Relaxed structures: AlOCl on WTeSe

In the stack, the two sheets are strained by up to about 3% to share a cell.

The stack (Al24Cl24O24Se13Te13W13), relaxed in r2SCAN+rVV10:
111
Lattice="12.4222 0 0 -6.1961 10.7666 0 0 0 25.9178" pbc="T T F"
Te 5.256 0.276 7.01
Te 8.602 1.104 7.01
Te -0.475 1.933 7.009
Te 2.871 2.761 7.01
Te 6.216 3.589 7.01
Te 9.562 4.417 7.01
Te 0.485 5.245 7.01
Te 3.831 6.074 7.01
Te 7.177 6.902 7.01
Te -1.9 7.73 7.01
Te 1.445 8.558 7.01
Te 4.791 9.386 7.01
Te -4.285 10.214 7.01
W 12.422 -0.001 8.854
W 3.345 0.829 8.857
W 6.69 1.657 8.858
W 10.036 2.484 8.855
W 0.959 3.313 8.856
W 4.305 4.141 8.858
W 7.651 4.969 8.857
W -1.426 5.798 8.855
W 1.92 6.626 8.857
W 5.266 7.453 8.857
W -3.811 8.282 8.856
W -0.465 9.111 8.856
W 2.88 9.938 8.857
Se 5.255 0.279 10.465
Se 8.604 1.105 10.463
Se -0.475 1.929 10.456
Se 2.869 2.76 10.463
Se 6.217 3.589 10.467
Se 9.564 4.418 10.458
Se 0.482 5.246 10.457
Se 3.831 6.072 10.466
Se 7.178 6.901 10.464
Se -1.9 7.733 10.459
Se 1.444 8.559 10.463
Se 4.793 9.384 10.462
Se -4.287 10.214 10.461
Cl 2.642 0.621 13.92
Cl 7.297 1.516 13.921
Cl -0.462 2.416 13.928
Cl 4.198 3.312 13.921
Cl 8.853 4.206 13.926
Cl 1.097 5.104 13.927
Cl 5.753 6.002 13.92
Cl -2.01 6.895 13.925
Cl 2.652 7.796 13.921
Cl 7.31 8.694 13.919
Cl -0.453 9.588 13.92
Cl 4.206 10.49 13.922
Al 6.52 0.17 15.595
Al 11.18 1.068 15.595
Al 3.418 1.965 15.593
Al 8.077 2.862 15.595
Al 0.315 3.759 15.595
Al 4.975 4.656 15.593
Al -2.789 5.553 15.596
Al 1.872 6.45 15.594
Al 6.531 7.347 15.593
Al -1.232 8.245 15.595
Al 3.428 9.142 15.594
Al -4.335 10.039 15.594
O 0.31 0.17 16.034
O 4.969 1.067 16.034
O 9.628 1.965 16.034
O 1.867 2.862 16.035
O 6.526 3.759 16.034
O -1.237 4.656 16.034
O 3.424 5.554 16.035
O 8.082 6.45 16.034
O 0.32 7.348 16.034
O 4.98 8.245 16.034
O -2.783 9.142 16.034
O 1.876 10.04 16.034
O 2.64 0.618 16.812
O 7.299 1.516 16.813
O -0.464 2.413 16.813
O 4.196 3.31 16.812
O 8.856 4.207 16.814
O 1.093 5.105 16.813
O 5.753 6.002 16.812
O -2.01 6.899 16.814
O 2.65 7.796 16.812
O 7.309 8.693 16.812
O -0.453 9.591 16.813
O 4.206 10.488 16.812
Al 8.851 0.619 17.25
Al 5.748 2.413 17.25
Al 10.408 3.31 17.25
Al -0.458 6.002 17.25
Al 1.098 8.693 17.25
Al 1.088 1.516 17.251
Al 2.645 4.208 17.251
Al 7.304 5.105 17.25
Al 4.201 6.899 17.251
Al -3.561 7.796 17.25
Al 5.758 9.591 17.251
Al -2.005 10.488 17.25
Cl 0.31 0.17 18.923
Cl 4.97 1.067 18.923
Cl 9.63 1.964 18.923
Cl 1.867 2.862 18.923
Cl 6.527 3.759 18.923
Cl -1.236 4.656 18.923
Cl 3.423 5.553 18.923
Cl 8.083 6.45 18.923
Cl 0.32 7.348 18.923
Cl 4.98 8.245 18.923
Cl -2.783 9.142 18.923
Cl 1.877 10.039 18.923
